Relaxed point defects in ZrMo2O8 (C2/m)

Each is one defect in a periodic cell, named by the atoms that it adds and removes. Nearby atoms may have rearranged, and its site needn't be the most stable one. Unless it was free, the lattice is the bulk crystal's, which may come from another functional.

One interstitial O atom (Mo12O49Zr6), loosely relaxed in HSE06:
67
Lattice="9.7102 0 -0.1795 4.8551 9.0364 -0.0897 -0.62 0 10.7455" pbc="T T T"
Zr 4.877 9.026 -0.068
O 8.654 7.534 0.712
O 13.51 7.543 0.701
O 3.761 1.536 0.844
O 8.653 1.47 0.797
O 3.787 4.487 0.825
O 8.636 4.553 0.773
O 11.215 6.004 1.222
O 6.367 3.015 1.294
O 6.396 9.018 1.399
Mo 8.117 3.013 1.506
Mo 8.154 9.032 1.498
Mo 3.259 6.002 1.582
O 5.854 0.094 1.775
O 10.642 3.039 1.81
O 5.867 5.996 1.875
O 8.34 3.014 3.181
O 3.558 5.972 3.247
O 8.555 8.988 3.165
Mo 6.087 0.05 3.454
Mo 10.951 2.98 3.479
Mo 6.11 6.013 3.551
O 7.819 0.002 3.658
O 10.561 7.122 3.656
O 3 2.987 3.815
O 7.863 6.038 3.762
O 5.639 1.622 4.123
O 0.708 1.426 4.334
O 10.403 4.447 4.29
O 5.581 4.491 4.293
O 5.562 7.552 4.253
O 10.423 7.916 4.904
Zr 14.2 9.008 5.072
Zr 4.519 2.984 5.244
Zr 9.383 6.048 5.176
O 13.155 7.494 6.008
O 3.511 1.42 6.148
O 8.303 1.471 6.099
O 8.33 4.539 6.141
O 3.486 4.442 6.257
O 8.215 7.405 6.261
O 10.899 5.923 6.647
O 6.036 2.991 6.669
O 1.125 0.007 6.773
Mo 7.792 3.005 6.849
Mo 7.74 8.995 6.873
Mo 2.939 5.979 6.973
O 10.374 2.948 7.164
O 10.413 9.02 7.224
O 5.539 6.038 7.252
O 8.058 2.989 8.52
O 3.159 0.028 8.625
O 3.244 6.027 8.639
Mo 10.683 2.989 8.828
Mo 5.818 6.025 8.921
Mo 10.722 9.023 8.877
O 12.48 9.028 9.043
O 7.573 6.013 9.091
O 2.728 3.004 9.153
O 10.141 4.527 9.539
O 5.29 4.484 9.632
O 10.156 7.499 9.586
O 5.296 1.515 9.671
O 5.305 7.549 9.684
O 0.449 1.486 9.796
Zr 9.087 5.997 10.521
Zr 4.237 3.007 10.609

One interstitial O atom (Mo12O49Zr6, charge -1, atomic moments summing to 0.8 μB), relaxed in HSE06:
67
Lattice="9.7102 0 -0.1795 4.8551 9.0364 -0.0897 -0.62 0 10.7455" pbc="T T T"
Zr 4.795 3.043 -0.063
Zr 9.656 6.025 -0.124
O 8.644 4.424 0.701
O 3.986 7.339 0.677
O 8.615 1.381 0.831
O 3.746 4.549 0.805
O 3.644 1.619 0.873
O 8.662 7.484 0.914
O 11.17 5.799 1.237
O 6.36 8.977 1.209
O 6.335 2.969 1.355
Mo 8.094 2.949 1.512
Mo 3.247 0.043 1.648
Mo 3.238 6.057 1.634
O 10.713 2.96 1.845
O 6.185 5.925 1.869
O 5.457 0.238 2.003
O 12.009 7.57 2.439
O 8.396 3.057 3.17
O 3.927 5.79 3.19
O 3.198 0.102 3.322
Mo 11.027 3.07 3.502
Mo 6.149 5.982 3.543
Mo 11.025 8.999 3.458
O 7.948 0.246 3.796
O 3.075 3.05 3.832
O 7.893 6.077 3.883
O 10.502 4.637 4.18
O 5.594 7.575 4.193
O 5.751 4.405 4.314
O 5.652 1.466 4.389
O 10.284 7.7 4.394
O 0.766 1.602 4.502
Zr -0.254 0.002 5.323
Zr 4.613 2.975 5.254
Zr 9.378 6.026 5.264
O 13.235 7.503 5.969
O 3.502 1.511 6.244
O 3.512 4.483 6.215
O 8.364 4.474 6.153
O 8.37 1.41 6.278
O 8.322 7.425 6.342
O 10.958 6.017 6.658
O 6.101 9.023 6.699
O 6.066 2.957 6.761
Mo 7.823 2.962 6.927
Mo 3.004 6.009 6.947
Mo 7.847 9.034 6.945
O 10.396 3.018 7.168
O 5.612 5.94 7.219
O 10.283 9.011 7.228
O 8.088 3.019 8.598
O 3.356 6.043 8.611
O 3.187 0.069 8.718
Mo 10.675 3.062 8.839
Mo 5.795 6.024 8.902
Mo 5.772 0.01 8.984
O 7.528 0.007 9.094
O 2.723 3.062 9.172
O 7.541 6.036 9.158
O 10.132 4.609 9.503
O 5.318 7.64 9.483
O 5.268 1.538 9.716
O 5.279 4.515 9.698
O 10.116 7.55 9.697
O 0.417 1.549 9.78
Zr 4.255 9.027 10.575

One interstitial O atom (Mo12O49Zr6, charge -2), relaxed in HSE06:
67
Lattice="9.7102 0 -0.1795 4.8551 9.0364 -0.0897 -0.62 0 10.7455" pbc="T T T"
Zr 9.683 6.266 -0.177
Zr 4.834 2.978 -0.079
O 9.777 8.384 -0.055
O 8.689 4.476 0.696
O 3.752 1.541 0.755
O 8.69 1.521 0.799
O 13.579 7.557 0.77
O 3.737 4.53 0.914
O 8.177 7.03 0.993
Mo 8.263 8.845 1.199
O 1.62 0.005 1.251
O 11.205 6.128 1.277
O 6.339 3.08 1.388
Mo 8.105 3.053 1.497
Mo 3.247 6.05 1.655
O 10.815 3.019 1.78
O 6.37 0.135 1.916
O 5.804 5.989 1.936
O 8.747 8.97 2.835
O 8.494 3.088 3.162
O 3.519 6.028 3.336
Mo 11.004 3.012 3.451
Mo 6.142 0.041 3.56
Mo 6.129 6.058 3.587
O 7.883 6.062 3.746
O 3.045 3.001 3.852
O 7.849 0.05 4.024
O 10.475 7.476 4.11
O 10.498 4.555 4.188
O 5.562 1.583 4.252
O 5.589 7.598 4.294
O 0.754 1.483 4.372
O 5.619 4.545 4.36
Zr 9.434 6.044 5.141
Zr 4.556 3.039 5.283
Zr -0.271 0.038 5.443
O 8.312 4.596 6.132
O 3.47 4.505 6.236
O 8.401 7.53 6.151
O 13.267 7.595 6.193
O 8.434 1.515 6.302
O 3.497 1.585 6.282
O 10.953 6.069 6.547
O 6.095 2.996 6.67
O 1.304 0.01 6.761
Mo 7.843 3.072 6.931
Mo 3.05 0.024 7.015
Mo 2.982 6.036 7.001
O 10.29 3.202 7.235
O 5.496 5.964 7.261
O 5.332 0.055 7.478
O 7.982 3.134 8.609
O 3.075 0.023 8.703
O 3.187 5.966 8.672
Mo 10.661 3.076 8.9
Mo 5.821 6.044 8.933
O 7.57 6.092 9.06
O 10.292 7.06 9.124
Mo 10.441 8.877 9.08
O 2.711 3.081 9.182
O 12.199 8.969 9.266
O 5.214 7.59 9.573
O 0.364 1.493 9.674
O 5.243 1.567 9.736
O 5.302 4.563 9.726
O 10.113 4.48 9.759
Zr 9.074 0.031 10.554

One interstitial Mo atom (Mo13O48Zr6, charge +4), loosely relaxed in r2SCAN+rVV10:
67
Lattice="9.7102 0 -0.1795 4.8551 9.0364 -0.0897 -0.62 0 10.7455" pbc="T T T"
O 3.999 1.194 0.409
Mo 11.923 7.788 0.464
O 8.566 4.461 0.743
O 8.635 7.358 0.704
O 11.359 5.979 0.852
O 8.744 1.401 1.012
O 3.666 4.203 1.034
O 4.099 7.563 1.001
O 6.314 2.79 1.334
Mo 8.224 8.945 1.34
O 1.603 0.039 1.493
Mo 8.071 2.947 1.612
O 11.078 8.827 1.606
O 10.677 3.067 1.842
Mo 3.513 5.884 1.788
O 5.61 5.792 2.037
O 4.06 0.099 3.046
O 8.268 3.087 3.294
O 3.205 5.977 3.433
Mo 11.068 3 3.498
O 7.811 0.044 3.72
Mo 6.037 0.065 3.707
Mo 6.232 6.013 3.671
O 7.998 6.08 3.663
O 3.141 2.994 3.805
O 10.517 4.535 4.278
O 5.603 7.527 4.331
O 0.789 1.452 4.378
O 5.694 1.542 4.543
O 10.52 7.663 4.495
O 5.673 4.585 4.558
Zr 9.331 0.04 5.163
Zr 9.432 5.911 5.255
Zr 4.46 3.151 5.421
O 8.227 7.558 5.979
O 3.409 1.432 6.112
O 8.273 1.542 6.073
O 13.104 7.612 6.061
O 8.262 4.596 6.222
O 3.306 4.49 6.358
O 10.835 6.119 6.757
O 5.949 9.008 6.825
Mo 7.705 9.003 6.802
O 5.957 3.049 6.868
Mo 7.732 3.015 6.919
O 10.483 2.938 6.97
Mo 2.908 6.114 7.084
O 6.033 0.13 7.192
O 5.299 6.029 7.214
O 8.446 8.984 8.452
O 8.177 2.916 8.571
Mo 10.777 3.023 8.642
Mo 5.539 0.177 8.793
O 3.185 6.193 8.783
O 7.517 6.047 8.902
Mo 5.723 6.114 8.878
O 2.831 3.046 9.025
O 5.423 1.834 9.3
O 10.192 4.588 9.288
O 5.332 7.702 9.599
O 0.568 1.507 9.688
O 10.081 7.505 9.706
O 12.062 8.863 9.693
O 5.234 4.677 9.819
Zr 8.939 5.756 10.344
Zr 4.208 3.099 10.623
Zr -0.468 0.176 10.733

One interstitial Mo atom (Mo13O48Zr6, charge +2), loosely relaxed in r2SCAN+rVV10:
67
Lattice="9.7102 0 -0.1795 4.8551 9.0364 -0.0897 -0.62 0 10.7455" pbc="T T T"
Zr 4.824 3.059 -0.072
O 8.58 7.564 0.616
O 13.346 7.496 0.689
O 8.574 1.493 0.797
O 8.563 4.584 0.762
O 3.643 1.593 0.917
O 3.604 4.528 0.886
O 6.285 3.03 1.43
Mo 3.026 0.074 1.549
Mo 8.068 3.043 1.544
Mo 12.75 6.023 1.482
O 10.874 6.162 1.503
O 6.128 8.926 1.506
O 10.7 3.058 1.787
O 10.663 8.987 1.761
O 5.917 6.022 1.901
Mo 9.559 7.517 2.507
O 8.412 3.06 3.222
O 8.451 8.988 3.248
O 3.481 6.026 3.293
Mo 11.043 3.04 3.465
Mo 6.362 6.021 3.532
O 8.237 6.167 3.507
O 12.985 8.928 3.503
Mo 6.375 0.07 3.639
O 3.117 3.028 3.757
O 10.553 4.584 4.246
O 5.759 1.59 4.273
O 5.794 4.531 4.313
O 5.769 7.497 4.319
O 0.825 1.493 4.394
O 10.534 7.563 4.398
Zr 4.576 3.052 5.259
Zr 4.669 9.022 5.29
Zr 9.511 5.971 5.375
O 13.178 7.583 6.041
O 8.333 1.417 6.112
O 8.32 4.519 6.133
O 8.317 7.466 6.136
O 3.537 1.543 6.202
O 3.501 4.503 6.225
O 6.067 2.98 6.743
O 1.273 0.013 6.843
O 10.97 5.997 6.783
Mo 7.835 2.954 6.903
Mo 3.05 0.003 6.994
Mo 3.052 6.044 7.03
O 10.356 2.959 7.162
O 5.428 6.059 7.204
O 10.316 9.028 7.152
O 8.132 2.957 8.593
O 8.175 9.023 8.607
O 3.354 6.056 8.729
Mo 5.732 0.006 8.944
Mo 10.655 2.958 8.853
Mo 5.726 6.048 8.903
O 7.519 5.999 8.973
O 7.509 0.018 9.093
O 2.713 2.986 9.191
O 10.169 4.522 9.62
O 10.18 7.467 9.623
O 5.242 1.545 9.735
O 5.282 4.506 9.712
O 5.312 7.587 9.712
O 0.448 1.423 9.829
Zr 8.979 5.978 10.38
Zr 13.822 9.026 10.467

One interstitial Mo atom (Mo13O48Zr6), loosely relaxed in r2SCAN+rVV10:
67
Lattice="9.7102 0 -0.1795 4.8551 9.0364 -0.0897 -0.62 0 10.7455" pbc="T T T"
Zr 9.756 5.964 -0.158
Zr 4.902 3.071 -0.079
Mo 9.801 9.035 -0.08
O 13.429 7.546 0.588
O 8.571 1.486 0.676
O 8.636 4.544 0.793
O 3.841 1.549 0.94
O 3.781 4.493 0.879
O 8.707 7.486 0.865
O 11.221 6.008 1.349
O 6.364 3.032 1.424
O 1.216 0.007 1.473
Mo 8.143 2.992 1.546
Mo 2.982 0 1.645
Mo 3.289 6.041 1.637
O 5.974 0.004 1.751
O 10.672 2.977 1.768
O 5.828 6.063 1.856
O 8.472 2.943 3.236
O 3.481 0.005 3.281
O 3.632 6.089 3.324
Mo 11.068 9.035 3.433
Mo 10.98 3.021 3.463
Mo 6.124 6.017 3.552
O 7.9 6.009 3.703
O 12.816 9.035 3.684
O 3.046 3.03 3.783
O 10.488 4.573 4.215
O 10.453 7.531 4.171
O 5.599 1.502 4.263
O 5.629 4.462 4.295
O 0.816 1.482 4.443
O 5.671 7.558 4.35
Zr 9.388 6.048 5.187
Zr 4.535 2.987 5.272
Zr -0.19 0 5.474
O 8.324 4.543 6.132
O 13.213 7.558 6.09
O 8.354 1.473 6.182
O 3.471 4.498 6.217
O 8.292 7.466 6.218
O 3.434 1.579 6.311
O 10.89 6.061 6.682
O 6.036 2.978 6.76
O 1.282 0.001 6.927
Mo 7.815 3.014 6.915
O 5.411 0.006 6.968
Mo 2.959 6.022 7.005
Mo 3.09 0.003 7.11
O 10.421 3.034 7.145
O 5.588 6.009 7.233
O 8.13 3.04 8.6
Mo 10.69 9.034 8.57
O 3.298 5.997 8.688
O 12.503 9.034 8.746
Mo 10.748 2.998 8.826
O 8.245 9.034 8.809
Mo 5.894 6.042 8.916
O 7.673 6.064 9.084
O 2.818 2.974 9.161
O 10.24 4.528 9.617
O 0.505 1.462 9.749
O 5.396 1.505 9.74
O 5.389 4.505 9.702
O 10.257 7.53 9.659
O 5.371 7.582 9.664
Zr 13.825 9.034 10.306

One interstitial Mo atom (Mo13O48Zr6, charge +6), loosely relaxed in r2SCAN+rVV10:
67
Lattice="9.7102 0 -0.1795 4.8551 9.0364 -0.0897 -0.62 0 10.7455" pbc="T T T"
Zr 0.333 0.236 0.139
O 4.007 1.197 0.46
Mo 12.037 8.254 0.469
O 8.712 4.39 0.804
O 13.711 7.566 0.841
O 8.377 0.986 1.001
O 11.61 6.425 0.99
O 8.746 7.347 0.982
O 6.398 2.837 1.109
O 3.582 4.095 1.068
O 6.539 9.014 1.536
Mo 8.323 8.976 1.499
Mo 8.115 2.839 1.551
O 10.945 9.019 1.683
O 10.39 2.607 1.8
Mo 3.611 5.705 1.765
O 5.541 5.88 1.947
O 4.04 0.189 3.218
O 8.066 3.007 3.221
Mo 10.993 2.856 3.44
O 3.258 5.615 3.397
Mo 6.201 6.031 3.65
O 7.951 6.083 3.607
O 3.055 2.868 3.74
O 12.725 9.033 3.667
Mo 6.106 0.056 3.766
O 10.426 4.434 4.08
O 5.589 7.5 4.372
O 10.558 7.588 4.437
O 5.66 4.574 4.471
O 0.76 1.47 4.565
O 5.768 1.526 4.617
Zr 9.449 5.875 5.155
Zr 9.297 0.014 5.325
Zr 4.452 3.103 5.359
O 8.246 7.537 5.884
O 13.088 7.521 6.049
O 3.414 1.415 6.117
O 8.215 4.608 6.091
O 8.267 1.513 6.221
O 3.352 4.439 6.356
O 10.809 6.024 6.713
O 5.961 3.088 6.806
Mo 7.73 8.95 6.753
Mo 7.729 3.084 6.918
O 5.977 8.955 6.872
O 10.352 3.1 7.03
O 6.025 0.042 7.065
Mo 2.876 6.036 7.076
O 5.393 6.035 7.29
O 8.512 8.861 8.392
O 8.149 3.167 8.586
Mo 5.558 0.191 8.662
Mo 10.646 3.177 8.7
O 3.187 6.161 8.763
O 2.708 3.073 9.047
Mo 5.686 6.16 8.963
O 5.348 1.873 9.099
O 7.49 6.142 9.126
O 10.251 4.777 9.428
O 12.085 8.966 9.542
O 5.234 7.769 9.647
O 0.413 1.688 9.787
O 5.147 4.717 9.874
O 10.086 7.777 9.961
Zr 4.205 3.01 10.46
Zr 8.935 5.868 10.493

One interstitial Mo atom (Mo13O48Zr6, charge +1, atomic moments summing to 0.9 μB), loosely relaxed in r2SCAN+rVV10:
67
Lattice="9.7102 0 -0.1795 4.8551 9.0364 -0.0897 -0.62 0 10.7455" pbc="T T T"
Zr 14.474 9.002 -0.26
Zr 4.812 3.026 -0.073
O 8.578 7.547 0.617
O 13.373 7.48 0.67
O 8.57 1.478 0.78
O 8.579 4.556 0.768
O 3.667 1.588 0.909
O 3.622 4.502 0.874
O 6.283 3.02 1.425
Mo 8.064 3.017 1.541
Mo 12.787 6.005 1.478
O 10.939 6.108 1.465
O 6.135 8.9 1.5
Mo 3.051 0.067 1.583
O 10.707 9.002 1.746
O 10.71 3.015 1.792
O 5.895 6.006 1.893
Mo 9.561 7.474 2.504
O 8.404 3.014 3.22
O 3.501 6.006 3.299
O 8.408 8.999 3.263
Mo 11.051 3.016 3.469
Mo 6.328 6.004 3.532
O 8.176 6.115 3.537
O 12.984 8.904 3.506
Mo 6.355 0.061 3.606
O 3.123 3.02 3.764
O 10.537 4.555 4.243
O 5.734 1.573 4.297
O 5.779 4.503 4.321
O 5.744 7.479 4.339
O 0.836 1.476 4.409
O 10.544 7.54 4.391
Zr 4.594 3.023 5.259
Zr 9.498 5.984 5.333
Zr 4.64 9 5.269
O 8.332 1.419 6.109
O 8.324 4.517 6.139
O 8.315 7.463 6.136
O 13.181 7.565 6.058
O 3.522 1.539 6.223
O 3.498 4.483 6.224
O 1.254 -0.001 6.847
O 6.077 2.98 6.758
O 10.958 5.977 6.765
Mo 7.848 2.954 6.907
Mo 7.883 9.031 6.906
Mo 3.036 6.019 7.027
O 10.331 9.016 7.149
O 10.345 2.954 7.154
O 5.447 6.024 7.208
O 8.152 2.951 8.6
O 8.17 9.007 8.605
O 3.34 6.021 8.723
Mo 10.645 2.955 8.848
Mo 10.61 9.03 8.849
Mo 5.745 6.021 8.904
O 7.533 5.977 8.99
O 7.529 0.006 9.09
O 2.707 2.98 9.178
O 10.169 4.517 9.614
O 10.187 7.457 9.612
O 5.256 1.535 9.718
O 5.287 4.484 9.712
O 5.312 7.568 9.692
O 0.454 1.42 9.827
Zr 8.993 5.988 10.419

One interstitial Mo atom (Mo13O48Zr6, charge +3, atomic moments summing to 2.8 μB), loosely relaxed in r2SCAN+rVV10:
67
Lattice="9.7102 0 -0.1795 4.8551 9.0364 -0.0897 -0.62 0 10.7455" pbc="T T T"
O 13.489 7.579 0.649
O 8.648 1.532 0.677
O 3.8 1.507 0.778
O 3.778 4.496 0.821
O 8.822 4.713 1.034
O 8.825 7.355 1.032
O 6.393 3.104 1.286
O 11.224 6.033 1.328
O 6.4 8.962 1.28
Mo 8.139 3.021 1.506
Mo 3.291 0.014 1.598
Mo 3.351 6.036 1.615
O 10.76 2.867 1.818
O 5.899 0.162 1.912
O 5.78 6.035 1.88
Mo 9.557 6.033 2.505
O 8.359 2.868 3.188
O 3.498 0.164 3.282
O 3.626 6.03 3.31
Mo 10.97 3.017 3.502
Mo 6.123 0.008 3.593
Mo 6.054 6.03 3.575
O 7.891 6.034 3.683
O 12.724 8.963 3.72
O 3.006 3.103 3.907
O 10.289 4.711 3.978
O 10.294 7.353 3.977
O 5.613 1.496 4.422
O 5.626 4.487 4.361
O 5.626 7.571 4.367
O 0.749 1.524 4.502
Zr 4.546 3.022 5.365
Zr -0.308 0.001 5.46
Zr 9.354 6.027 5.507
O 8.244 4.519 6.149
O 8.257 7.547 6.148
O 13.131 7.565 6.115
O 8.255 1.439 6.235
O 3.401 1.584 6.322
O 3.429 4.498 6.297
O 10.878 6.03 6.792
O 6.005 3.007 6.873
O 1.154 0.017 6.964
Mo 7.778 2.977 6.991
Mo 2.927 0.047 7.081
O 10.333 3.029 7.091
Mo 2.984 6.03 7.081
O 5.485 0.005 7.182
O 5.455 6.037 7.172
O 8.153 3.024 8.663
O 3.306 0.001 8.754
Mo 10.713 2.983 8.764
O 3.33 6.031 8.761
Mo 5.863 0.052 8.855
Mo 5.8 6.035 8.852
O 7.635 0.022 8.971
O 7.615 6.036 8.965
O 2.776 3.014 9.059
O 5.383 1.59 9.61
O 5.362 4.501 9.638
O 10.238 4.52 9.607
O 10.251 7.546 9.606
O 5.355 7.568 9.637
O 0.529 1.446 9.703
Zr 9.139 6.04 10.249
Zr 9.094 0.007 10.479
Zr 4.237 3.029 10.564

One interstitial Mo atom (Mo13O48Zr6, charge +5, atomic moments summing to 0.9 μB), loosely relaxed in r2SCAN+rVV10:
67
Lattice="9.7102 0 -0.1795 4.8551 9.0364 -0.0897 -0.62 0 10.7455" pbc="T T T"
Zr 0.242 0.163 0.079
O 3.987 1.244 0.522
Mo 11.961 8.246 0.454
O 8.716 4.399 0.801
O 13.694 7.542 0.792
O 8.722 7.369 0.946
O 8.358 1.072 0.965
O 3.594 4.135 1.044
O 11.554 6.392 0.979
O 6.359 2.914 1.18
O 6.48 9.017 1.484
Mo 8.267 8.984 1.508
Mo 8.09 2.86 1.557
Mo 3.591 5.745 1.749
O 6.063 0.02 1.821
O 10.437 2.678 1.824
O 5.546 5.896 1.947
O 3.944 0.151 3.236
O 8.107 2.987 3.237
O 3.263 5.673 3.392
Mo 10.998 2.881 3.463
Mo 6.194 6.037 3.643
O 7.944 6.085 3.616
Mo 6.12 0.051 3.74
O 3.064 2.901 3.743
O 12.732 9.023 3.704
O 10.431 4.455 4.118
O 5.592 7.508 4.379
O 10.539 7.57 4.388
O 5.738 1.546 4.542
O 5.66 4.581 4.47
O 0.766 1.466 4.563
Zr 9.444 5.9 5.17
Zr 9.325 0.014 5.346
Zr 4.461 3.096 5.343
O 8.27 7.545 5.933
O 3.413 1.436 6.112
O 8.221 4.607 6.107
O 13.11 7.532 6.092
O 8.268 1.5 6.228
O 3.356 4.435 6.348
O 10.816 6.027 6.714
O 5.969 3.069 6.796
Mo 7.752 8.978 6.782
Mo 7.737 3.076 6.92
O 5.993 8.97 6.896
O 5.982 0.064 7.043
O 10.335 3.073 7.05
Mo 2.885 6.025 7.08
O 5.414 6.006 7.28
O 8.507 8.944 8.41
O 8.127 3.144 8.593
Mo 5.624 0.18 8.678
Mo 10.651 3.133 8.721
O 3.178 6.109 8.766
Mo 5.751 6.124 8.948
O 2.715 3.037 9.053
O 7.55 6.114 9.098
O 5.391 1.854 9.171
O 10.25 4.721 9.454
O 12.155 8.915 9.467
O 5.281 7.726 9.617
O 0.398 1.648 9.792
O 10.093 7.718 9.842
O 5.187 4.694 9.859
Zr 4.213 3.003 10.478
Zr 8.975 5.875 10.52

One interstitial Mo atom (Mo13O48Zr6, charge +6), loosely relaxed in HSE06:
67
Lattice="9.7102 0 -0.1795 4.8551 9.0364 -0.0897 -0.62 0 10.7455" pbc="T T T"
Zr 0.329 0.225 0.132
O 4.049 1.195 0.461
Mo 12.045 8.247 0.46
O 8.749 4.379 0.801
O 13.705 7.572 0.836
O 11.635 6.423 0.932
O 8.42 1.002 1.003
O 6.441 2.841 1.049
O 8.77 7.362 0.99
O 3.615 4.105 1.073
Mo 8.133 2.837 1.519
O 6.566 9.03 1.483
Mo 8.334 8.983 1.469
Mo 3.623 5.706 1.743
O 10.998 9.01 1.685
O 10.42 2.638 1.846
O 5.532 5.901 1.972
O 4.041 0.201 3.165
O 8.047 2.997 3.166
O 3.222 5.624 3.342
Mo 10.985 2.866 3.472
O 7.911 6.083 3.644
Mo 6.18 6.033 3.668
O 12.705 9.032 3.714
Mo 6.105 0.055 3.757
O 3.031 2.882 3.788
O 10.4 4.428 4.096
O 5.571 7.484 4.385
O 10.524 7.606 4.404
O 5.625 4.59 4.469
O 0.731 1.482 4.564
O 5.735 1.502 4.595
Zr 9.44 5.877 5.151
Zr 9.293 0.021 5.336
Zr 4.451 3.096 5.364
O 8.258 7.551 5.894
O 3.427 1.398 6.127
O 8.248 4.588 6.088
O 13.126 7.51 6.063
O 8.288 1.513 6.24
O 3.387 4.449 6.357
O 10.827 6.023 6.659
Mo 7.734 8.949 6.746
O 5.981 3.076 6.765
O 5.998 8.958 6.845
Mo 7.732 3.079 6.899
Mo 2.875 6.033 7.048
O 6.024 0.026 7.119
O 10.38 3.091 7.081
O 5.439 6.03 7.344
O 8.492 8.851 8.382
O 8.113 3.165 8.548
Mo 5.521 0.194 8.682
Mo 10.647 3.166 8.733
O 3.149 6.151 8.714
Mo 5.698 6.158 8.998
O 5.321 1.866 9.081
O 2.689 3.063 9.097
O 7.479 6.14 9.202
O 10.22 4.752 9.433
O 5.203 7.754 9.638
O 12.053 8.977 9.569
O 0.375 1.691 9.79
O 5.111 4.733 9.878
O 10.08 7.784 9.97
Zr 4.215 3.015 10.464
Zr 8.954 5.869 10.518

One interstitial Mo atom (Mo13O48Zr6, charge +5, atomic moments summing to 0.9 μB), loosely relaxed in HSE06:
67
Lattice="9.7102 0 -0.1795 4.8551 9.0364 -0.0897 -0.62 0 10.7455" pbc="T T T"
Zr 0.159 0.135 0.026
O 4.001 1.172 0.422
Mo 11.84 8.027 0.436
O 8.637 4.488 0.829
O 13.625 7.53 0.831
O 11.56 6.187 0.879
O 8.75 7.374 0.856
O 8.726 1.368 1.011
O 3.689 4.089 1.117
O 6.37 2.826 1.214
O 6.467 9.009 1.381
Mo 8.233 8.956 1.386
Mo 8.102 2.942 1.588
O 11.026 9.002 1.644
Mo 3.622 5.706 1.749
O 10.659 2.999 1.897
O 5.555 5.892 1.979
O 3.995 0.177 3.072
O 8.189 3.033 3.255
O 3.234 5.682 3.353
Mo 11.038 2.971 3.543
Mo 6.033 0.08 3.716
Mo 6.179 6.045 3.668
O 7.91 6.115 3.677
O 7.782 0.015 3.797
O 3.087 2.96 3.868
O 10.451 4.508 4.258
O 0.742 1.458 4.44
O 5.545 7.5 4.359
O 10.464 7.651 4.403
O 5.64 4.615 4.503
O 5.669 1.525 4.554
Zr 9.295 0.065 5.244
Zr 9.413 5.917 5.225
Zr 4.454 3.146 5.42
O 8.236 7.595 5.943
O 3.411 1.443 6.132
O 13.142 7.569 6.09
O 8.299 1.546 6.184
O 8.246 4.618 6.189
O 3.344 4.499 6.366
O 10.814 6.116 6.704
O 5.978 3.06 6.809
O 5.964 9.01 6.822
Mo 7.702 9.009 6.766
Mo 7.735 3.065 6.921
O 10.428 3.053 7.086
Mo 2.869 6.092 7.066
O 6.043 0.055 7.158
O 5.391 6.008 7.308
O 8.463 8.959 8.396
O 8.097 3.054 8.569
Mo 5.528 0.158 8.721
Mo 10.73 3.026 8.736
O 3.126 6.163 8.733
Mo 5.746 6.092 8.95
O 2.773 2.993 9.095
O 7.53 6.049 9.061
O 5.39 1.823 9.174
O 10.219 4.546 9.498
O 5.266 7.652 9.628
O 0.444 1.497 9.67
O 10.051 7.578 9.738
O 12.043 8.928 9.657
O 5.156 4.676 9.851
Zr 8.968 5.794 10.439
Zr 4.273 2.988 10.528

One interstitial Mo atom (Mo13O48Zr6, charge +4), loosely relaxed in HSE06:
67
Lattice="9.7102 0 -0.1795 4.8551 9.0364 -0.0897 -0.62 0 10.7455" pbc="T T T"
O 4.028 1.184 0.419
Mo 11.922 7.798 0.473
O 8.606 4.462 0.729
O 8.659 7.37 0.722
O 11.399 5.98 0.815
O 8.78 1.434 0.993
O 3.694 4.21 1.043
O 4.084 7.568 1.004
O 6.348 2.796 1.265
Mo 8.232 8.947 1.326
O 1.623 0.034 1.446
Mo 8.082 2.96 1.567
O 11.112 8.805 1.636
Mo 3.519 5.886 1.77
O 10.724 3.061 1.879
O 5.602 5.805 2.063
O 4.055 0.1 3.012
O 8.247 3.088 3.231
O 3.193 5.981 3.388
Mo 11.061 2.998 3.522
Mo 6.032 0.059 3.712
Mo 6.206 6.015 3.687
O 7.955 6.075 3.699
O 7.787 0.04 3.772
O 3.114 2.993 3.86
O 10.482 4.526 4.266
O 5.584 7.516 4.337
O 0.762 1.461 4.377
O 5.664 1.522 4.522
O 10.486 7.677 4.484
O 5.64 4.603 4.562
Zr 9.337 0.042 5.173
Zr 9.422 5.906 5.247
Zr 4.459 3.145 5.426
O 8.252 7.569 5.993
O 3.436 1.414 6.126
O 8.301 1.541 6.09
O 13.142 7.595 6.067
O 8.29 4.582 6.222
O 3.341 4.495 6.369
O 10.86 6.113 6.701
O 5.981 3.035 6.824
O 5.981 9.008 6.796
Mo 7.722 9 6.797
Mo 7.739 3.012 6.896
O 10.507 2.938 7.013
Mo 2.913 6.11 7.059
O 6.054 0.116 7.245
O 5.33 6.022 7.255
O 8.449 8.977 8.434
O 8.142 2.92 8.531
Mo 10.76 3.02 8.67
O 3.153 6.196 8.737
Mo 5.533 0.184 8.813
Mo 5.723 6.112 8.902
O 7.5 6.054 8.954
O 2.793 3.039 9.076
O 5.396 1.829 9.279
O 10.153 4.571 9.287
O 5.292 7.688 9.592
O 0.52 1.509 9.672
O 10.079 7.533 9.734
O 12.047 8.879 9.725
O 5.198 4.688 9.814
Zr 8.956 5.779 10.35
Zr 4.2 3.103 10.627
Zr -0.474 0.168 10.732
